Relaxed surfaces of CuGe6NiLu7Zr (P-1)

Miller indices refer to the conventional cell with roughly a = 8.1 Å, b = 10.4 Å, c = 7.8 Å, alpha = 90.0°, beta = 90.1°, gamma = 90.0°. A slab's termination, or an adsorbate's site, needn't be the most stable one. Unless it was free, the lattice is the bulk crystal's, which may come from another functional.

A (010) slab (2 Cu, 12 Ge, 14 Lu, 2 Ni and 2 Zr atoms), relaxed in RPBE:
32
Lattice="7.9345 0 0 -0.022 8.208 0 0 0 23.5423" pbc="T T F"
Lu 0.919 0.983 7.777
Lu 5.011 0.989 7.814
Lu 0.935 5.173 7.753
Lu 4.967 5.171 7.796
Ge 2.964 3.087 8.167
Ge 6.91 3.091 8.222
Ge 2.938 7.175 8.233
Cu 6.928 7.17 8.41
Ni 4.889 3.136 9.826
Ge 1.041 3.114 10.029
Ge 0.958 7.145 10.035
Ge 4.956 7.138 10.037
Lu 3.038 1.09 10.598
Lu 6.857 1.14 10.626
Lu 6.842 5.013 10.621
Zr 3.028 5.048 10.682
Zr 4.89 3.138 12.86
Lu 1.076 3.173 12.921
Lu 1.061 7.046 12.916
Lu 4.88 7.096 12.945
Ge 2.962 1.048 13.505
Ge 6.96 1.041 13.507
Ge 6.877 5.072 13.513
Ni 3.029 5.05 13.716
Cu 0.99 1.016 15.132
Ge 4.979 1.012 15.31
Ge 1.007 5.095 15.32
Ge 4.953 5.099 15.376
Lu 2.951 3.015 15.746
Lu 2.907 7.197 15.729
Lu 6.983 3.013 15.79
Lu 6.999 7.204 15.766

A (010) slab with N added as an adsorbate (2 Cu, 12 Ge, 14 Lu, 1 N, 2 Ni and 2 Zr atoms), relaxed in RPBE with the first 16 atoms held:
33
Lattice="7.9345 0 0 -0.022 8.208 0 0 0 23.5423" pbc="T T F"
Lu 0.919 0.983 6.527
Lu 0.935 5.173 6.503
Lu 4.967 5.171 6.546
Lu 5.011 0.989 6.564
Ge 2.964 3.087 6.917
Ge 6.91 3.091 6.972
Ge 2.938 7.175 6.983
Cu 6.928 7.17 7.16
Ni 4.889 3.136 8.576
Ge 1.041 3.114 8.779
Ge 0.958 7.145 8.785
Ge 4.956 7.138 8.787
Lu 3.038 1.09 9.348
Lu 6.857 1.14 9.376
Zr 3.028 5.048 9.432
Lu 6.842 5.013 9.371
Lu 1.045 3.143 11.647
Zr 4.899 3.113 11.589
Lu 1.073 7.05 11.654
Lu 4.855 7.112 11.726
Ge 6.943 1.034 12.271
Ge 2.962 1.065 12.262
Ge 6.874 5.085 12.25
Ni 3.01 5.059 12.394
Cu 0.974 1.158 13.831
Ge 1.012 5.017 13.992
Ge 4.98 0.996 14.103
Ge 4.911 5.132 14.055
Lu 3.015 3.051 14.455
Lu 6.892 3.082 14.507
Lu 7.112 7.217 14.649
Lu 2.785 7.248 14.665
N 0.974 8.105 15.299

A (010) slab with N added as an adsorbate (2 Cu, 12 Ge, 14 Lu, 1 N, 2 Ni and 2 Zr atoms), relaxed in RPBE with the first 16 atoms held:
33
Lattice="7.9345 0 0 -0.022 8.208 0 0 0 23.5423" pbc="T T F"
Lu 0.919 0.983 6.527
Lu 0.935 5.173 6.503
Lu 4.967 5.171 6.546
Lu 5.011 0.989 6.564
Ge 2.964 3.087 6.917
Ge 6.91 3.091 6.972
Ge 2.938 7.175 6.983
Cu 6.928 7.17 7.16
Ni 4.889 3.136 8.576
Ge 1.041 3.114 8.779
Ge 0.958 7.145 8.785
Ge 4.956 7.138 8.787
Lu 3.038 1.09 9.348
Lu 6.857 1.14 9.376
Zr 3.028 5.048 9.432
Lu 6.842 5.013 9.371
Zr 4.937 3.119 11.608
Lu 1.062 3.147 11.675
Lu 4.878 7.112 11.682
Lu 1.053 7.079 11.769
Ge 6.908 1.07 12.236
Ge 6.874 5.066 12.224
Ge 3.022 1.095 12.258
Ni 3.002 5.02 12.43
Cu 0.981 1.114 13.841
Ge 4.907 5.06 14.008
Ge 5.003 1.068 14.109
Ge 1.041 5.017 14.116
N 0.982 7.205 14.066
Lu 2.978 3.022 14.532
Lu 6.962 3.078 14.539
Lu 6.873 7.146 14.537
Lu 3.03 7.2 14.531
